Relaxed crystal structures

La3GaSe6 (Cmc21), relaxed in r2SCAN+rVV10:
{"group": "Cmc2_1", "cell": {"a": 11.638, "b": 14.398, "c": 6.982}, "sites": [["La", "4a", 0, 0.1019, 0], ["La", "8b", 0.184, 0.4004, 0.0866], ["Ga", "4a", 0, 0.3014, 0.629], ["Se", "4a", 0, 0.2818, 0.2872], ["Se", "4a", 0, 0.4588, 0.7648], ["Se", "8b", 0.1612, 0.0279, 0.2935], ["Se", "8b", 0.1643, 0.2378, 0.7944]]}

TlAc3O6 (Cmc21), relaxed in r2SCAN+rVV10:
{"group": "Cmc2_1", "cell": {"a": 9.789, "b": 12.296, "c": 6.037}, "sites": [["Tl", "4a", 0, 0.1799, 0], ["Ac", "4a", 0, 0.3961, 0.4356], ["Ac", "8b", 0.1971, 0.1079, 0.4785], ["O", "4a", 0, 0.0281, 0.1816], ["O", "4a", 0, 0.2193, 0.6617], ["O", "8b", 0.159, 0.487, 0.709], ["O", "8b", 0.159, 0.2624, 0.1964]]}
